Relaxed structures from a DFT study of the aqueous cleavage of the Si-O bond of Si(OH)2-O in the ring Si(OH)2O(Si(OH)2O)3 (a cluster model of SiO2) by OH⁻; 3 further explicit waters

They can include metastable forms and fragments. Learned potentials proposed many of the starting structures.

The reactants' complex (15 H, 16 O and 4 Si atoms, charge -1, singlet), relaxed in B3LYP-D4 in a continuum of water:
35
pbc="F F F"
O -0.218 0.223 2.482
Si 1.098 -0.248 1.739
O 2.312 -0.787 2.72
O 1.735 0.943 0.782
Si 1.317 2.184 -0.189
O 1.096 3.551 0.665
O 2.494 2.483 -1.269
O -0.077 1.782 -0.951
Si -1.068 0.671 -1.591
O -1.3 1.132 -3.141
O -2.502 0.618 -0.833
O -0.35 -0.79 -1.531
Si 0.54 -1.941 -0.807
O 1.916 -2.007 -1.702
O -0.201 -3.384 -0.85
O 0.845 -1.534 0.734
O -0.657 2.82 2.583
O 2.769 0.377 -2.935
O -2.328 -3.297 0.781
O -2.439 -0.66 1.509
H -1.565 2.959 2.275
H 2.487 -0.279 3.525
H 0.448 3.428 1.414
H 2.656 1.743 -1.915
H -1.945 0.65 -3.68
H -2.541 0.154 0.052
H 2.64 -2.588 -1.423
H -1.01 -3.448 -0.268
H -0.52 1.82 2.565
H 2.167 0.482 -3.688
H 2.491 -0.464 -2.508
H -2.399 -2.35 1.066
H -3.162 -3.485 0.325
H -1.576 -0.319 1.939
H -3.153 -0.441 2.125

The products' complex (15 H, 16 O and 4 Si atoms, charge -1, singlet), relaxed in B3LYP-D4 in a continuum of water:
35
pbc="F F F"
O -0.695 0.764 2.996
Si 0.233 -0.158 2.03
O 0.963 -1.252 2.989
O -0.691 -0.881 0.909
Si -1.567 -1.561 -0.263
O -2.952 -2.222 0.305
O -0.691 -2.712 -1.005
O -2.072 -0.407 -1.292
Si -1.699 0.986 -2.054
O -1.583 2.191 -0.94
O -2.987 1.255 -3.026
O 1.707 0.503 -1.418
Si 1.884 1.409 -0.136
O 3.464 1.823 0.106
O 0.978 2.8 -0.352
O 1.368 0.725 1.266
O -0.332 0.864 -2.915
O 1.894 -2.056 -1.084
O -2.661 1.958 1.599
O 2.691 -2.664 1.47
H -1.443 1.237 2.538
H 1.626 -1.825 2.517
H -2.89 -3.002 0.875
H 0.289 -2.539 -1.085
H -0.669 2.513 -0.726
H -3.015 2.077 -3.538
H 3.717 2.155 0.98
H 1.025 3.478 0.34
H 0.522 0.721 -2.363
H 1.862 -1.049 -1.24
H 2.438 -2.424 -1.796
H -2.328 2.032 0.674
H -3.422 1.359 1.543
H 2.434 -2.474 0.531
H 2.6 -3.624 1.566

An intermediate (15 H, 16 O and 4 Si atoms, charge -1, singlet), relaxed in B3LYP-D4 in a continuum of water:
35
pbc="F F F"
O 0.037 -0.299 2.517
Si 1.504 -0.167 1.811
O 2.674 -0.632 2.845
O 1.738 1.367 1.308
Si 1.396 2.374 0.054
O 1.453 3.915 0.599
O 2.565 2.3 -1.078
O -0.049 1.999 -0.553
Si -1.136 0.789 -0.962
O -0.62 0.943 -2.649
O -2.716 1.108 -1.444
O -0.613 -0.796 -0.838
Si 0.628 -1.81 -0.635
O 1.499 -2.042 -1.993
O 0.111 -3.285 -0.176
O 1.608 -1.166 0.527
O -1.687 0.666 0.777
O -3.366 -1.412 1.241
O -1.222 -2.888 2.159
O 1.926 0.468 -2.972
H -0.694 0.08 1.932
H 2.806 -0.137 3.667
H 0.938 4.144 1.386
H 2.435 1.642 -1.809
H -1.139 0.39 -3.25
H -3.362 1.032 -0.727
H 1.769 -1.211 -2.457
H -0.395 -3.276 0.68
H -2.007 1.508 1.131
H -3.693 -1.703 0.377
H -2.797 -0.62 1.046
H -0.715 -2.121 2.493
H -2.057 -2.469 1.836
H 2.241 0.626 -3.874
H 0.938 0.683 -2.968
